Relaxed surfaces of TlTaO4 (P2/c)

Miller indices refer to the conventional cell with roughly a = 4.9 Å, b = 5.9 Å, c = 5.2 Å, beta = 91.8°. A slab's termination, or an adsorbate's site, needn't be the most stable one. Unless it was free, the lattice is the bulk crystal's, which may come from another functional.

A (010) slab (16 O, 4 Ta and 4 Tl atoms), relaxed in r2SCAN:
24
Lattice="4.9802 0 0 -0.2093 5.2291 0 0 0 25.2738" pbc="T T F"
O 3.684 2.968 7.466
O 0.982 4.876 7.466
Tl 2.438 1.307 7.91
Ta -0.157 3.922 8.632
O 3.906 0.242 9.137
O 0.97 2.372 9.137
O 3.834 2.9 10.256
O 0.832 4.944 10.256
Ta -0.052 1.307 10.715
Tl 2.333 3.922 11.505
O 3.696 0.559 11.922
O 1.18 2.056 11.922
O 3.591 3.173 13.352
O 1.075 4.67 13.352
Tl 2.438 1.307 13.768
Ta -0.157 3.922 14.559
O 3.939 0.286 15.018
O 0.937 2.329 15.018
O 3.801 2.857 16.136
O 0.865 4.987 16.136
Ta -0.052 1.307 16.641
Tl 2.333 3.922 17.364
O 3.789 0.353 17.807
O 1.086 2.261 17.807
